Relaxed structures: Sn(100) on Ti-ended Ti2SC(0001) (211 MAX structure)

The metal film is strained to fit the substrate, and the learned potential PET-MAD placed it. DFT then relaxed the substrate's upper half and the film's two nearest planes, with the rest of the film rigid.

The strained film alone (48 Sn atoms), relaxed in r2SCAN+rVV10:
48
Lattice="3.1954 -11.0693 0 11.184 -2.7673 0 0 0 31.7146" pbc="T T F"
Sn 11.155 -11.213 17.11
Sn 13.272 -13.432 17.221
Sn 8.265 -9.825 17.25
Sn 9.635 -7.185 17.166
Sn 4.378 -4.508 17.241
Sn 5.215 -10.372 17.279
Sn 3.184 -7.709 17.291
Sn 6.215 -7.145 17.259
Sn 8.086 -4.679 17.333
Sn 12.491 -8.013 17.387
Sn 2.362 -2.232 17.744
Sn 5.941 -2.094 18.181
Sn 11.045 -11.084 20.093
Sn 9.13 -6.255 20.077
Sn 5.617 -10.057 20.214
Sn 8.642 -9.266 20.154
Sn 3.014 -7.912 20.233
Sn 6.038 -6.992 20.205
Sn 4.146 -4.602 20.212
Sn 10.371 -2.606 20.175
Sn 12.3 -8.227 20.296
Sn 7.485 -3.659 20.281
Sn 0.826 -2.386 20.311
Sn 3.974 -1.589 20.372
Sn 11.403 -11.455 23.178
Sn 5.012 -10.302 23.178
Sn 8.207 -9.379 23.178
Sn 11.403 -8.457 23.178
Sn 3.414 -7.765 23.178
Sn 6.61 -6.842 23.178
Sn 9.805 -5.92 23.178
Sn 3.414 -4.767 23.178
Sn 6.61 -3.844 23.178
Sn 9.805 -2.922 23.178
Sn 1.816 -2.23 23.178
Sn 5.012 -1.308 23.178
Sn 10.604 -11.685 26.112
Sn 5.811 -10.071 26.112
Sn 9.006 -9.149 26.112
Sn 12.202 -8.226 26.112
Sn 2.615 -7.996 26.112
Sn 5.811 -7.073 26.112
Sn 9.006 -6.151 26.112
Sn 4.213 -4.536 26.112
Sn 7.408 -3.614 26.112
Sn 10.604 -2.691 26.112
Sn 1.018 -2.461 26.112
Sn 4.213 -1.538 26.112

The substrate's slab alone (26 C, 26 S and 52 Ti atoms), relaxed in r2SCAN+rVV10:
104
Lattice="3.1954 -11.0693 0 11.184 -2.7673 0 0 0 31.7146" pbc="T T F"
S 12.781 -12.914 5.5
S 4.793 -10.147 5.5
S 7.988 -10.147 5.5
S 11.184 -10.147 5.5
S 3.195 -7.379 5.5
S 6.39 -7.379 5.5
S 9.586 -7.38 5.5
S 1.597 -4.612 5.5
S 4.793 -4.612 5.5
S 7.988 -4.612 5.5
S 11.184 -4.612 5.5
S 3.195 -1.845 5.5
S 6.391 -1.845 5.5
Ti 7.988 -11.992 7.005
Ti 11.183 -11.992 7.005
Ti 3.194 -9.224 7.005
Ti 6.39 -9.224 7.005
Ti 9.585 -9.224 7.005
Ti 12.781 -9.224 7.005
Ti 4.792 -6.457 7.005
Ti 7.988 -6.457 7.005
Ti 11.183 -6.457 7.005
Ti 3.194 -3.69 7.005
Ti 6.39 -3.69 7.005
Ti 9.585 -3.69 7.005
Ti 1.597 -0.922 7.005
C 6.391 -11.069 8.258
C 9.586 -11.069 8.258
C 12.781 -11.069 8.258
C 4.793 -8.302 8.258
C 7.988 -8.302 8.258
C 11.184 -8.302 8.258
C 3.195 -5.534 8.258
C 6.391 -5.534 8.258
C 9.586 -5.534 8.258
C 1.597 -2.767 8.258
C 4.793 -2.767 8.258
C 7.988 -2.767 8.258
C 0 0 8.258
Ti 12.782 -12.914 9.351
Ti 4.793 -10.147 9.351
Ti 7.989 -10.147 9.351
Ti 11.184 -10.147 9.351
Ti 3.195 -7.379 9.351
Ti 6.391 -7.379 9.351
Ti 9.586 -7.38 9.351
Ti 1.598 -4.612 9.351
Ti 4.793 -4.612 9.351
Ti 7.989 -4.612 9.351
Ti 11.184 -4.612 9.351
Ti 3.195 -1.845 9.351
Ti 6.391 -1.845 9.351
S 7.989 -11.992 11.041
S 11.184 -11.992 11.041
S 3.195 -9.224 11.041
S 6.391 -9.224 11.041
S 9.586 -9.224 11.041
S 12.782 -9.224 11.041
S 4.793 -6.457 11.041
S 7.989 -6.457 11.041
S 11.184 -6.457 11.041
S 3.196 -3.69 11.041
S 6.391 -3.69 11.041
S 9.586 -3.69 11.041
S 1.598 -0.922 11.041
Ti 12.782 -12.914 12.718
Ti 4.793 -10.147 12.718
Ti 7.989 -10.147 12.718
Ti 11.184 -10.147 12.718
Ti 3.196 -7.38 12.718
Ti 6.391 -7.38 12.718
Ti 9.586 -7.38 12.718
Ti 1.598 -4.612 12.718
Ti 4.793 -4.612 12.718
Ti 7.989 -4.612 12.718
Ti 11.184 -4.612 12.718
Ti 3.196 -1.845 12.718
Ti 6.391 -1.845 12.718
C 6.391 -11.07 13.901
C 9.586 -11.07 13.901
C 12.782 -11.07 13.901
C 4.793 -8.302 13.901
C 7.989 -8.302 13.901
C 11.184 -8.302 13.901
C 3.195 -5.535 13.901
C 6.391 -5.535 13.901
C 9.586 -5.535 13.901
C 1.598 -2.768 13.901
C 4.793 -2.768 13.901
C 7.989 -2.768 13.901
C 0 0 13.901
Ti 7.988 -11.992 14.904
Ti 11.184 -11.992 14.904
Ti 3.195 -9.225 14.904
Ti 6.39 -9.225 14.904
Ti 9.586 -9.225 14.904
Ti 12.781 -9.225 14.904
Ti 4.793 -6.457 14.904
Ti 7.988 -6.457 14.904
Ti 11.184 -6.457 14.904
Ti 3.195 -3.69 14.904
Ti 6.39 -3.69 14.904
Ti 9.586 -3.69 14.904
Ti 1.597 -0.923 14.904

The strained film alone (48 Sn atoms), relaxed in r2SCAN+rVV10:
48
Lattice="3.1954 -11.0693 0 11.184 -2.7673 0 0 0 31.7146" pbc="T T F"
Sn 11.574 -11.501 17.083
Sn 5.552 -10.242 17.075
Sn 8.747 -9.319 17.075
Sn 11.943 -8.397 17.075
Sn 3.585 -7.812 17.083
Sn 6.781 -6.889 17.084
Sn 9.976 -5.967 17.083
Sn 3.954 -4.707 17.075
Sn 7.149 -3.785 17.075
Sn 10.345 -2.862 17.075
Sn 1.988 -2.277 17.083
Sn 5.183 -1.354 17.084
Sn 11.135 -11.626 20.006
Sn 5.969 -10.12 20.003
Sn 9.164 -9.197 20.003
Sn 12.359 -8.275 20.003
Sn 3.146 -7.937 20.006
Sn 6.341 -7.014 20.006
Sn 9.537 -6.092 20.006
Sn 4.371 -4.585 20.003
Sn 7.567 -3.663 20.003
Sn 10.762 -2.74 20.003
Sn 1.548 -2.402 20.006
Sn 4.743 -1.48 20.006
Sn 8.564 -12.369 22.993
Sn 11.76 -11.447 22.993
Sn 5.369 -10.294 22.993
Sn 8.564 -9.371 22.993
Sn 11.76 -8.449 22.993
Sn 3.771 -7.757 22.993
Sn 6.966 -6.834 22.993
Sn 10.162 -5.912 22.993
Sn 3.771 -4.759 22.993
Sn 6.967 -3.836 22.993
Sn 10.162 -2.914 22.993
Sn 2.173 -2.222 22.993
Sn 14.156 -13.753 25.927
Sn 10.961 -11.677 25.927
Sn 6.168 -10.063 25.927
Sn 9.363 -9.141 25.927
Sn 12.558 -8.218 25.927
Sn 2.972 -7.988 25.927
Sn 6.168 -7.065 25.927
Sn 9.363 -6.143 25.927
Sn 4.57 -4.528 25.927
Sn 7.765 -3.606 25.927
Sn 1.375 -2.453 25.927
Sn 4.57 -1.53 25.927
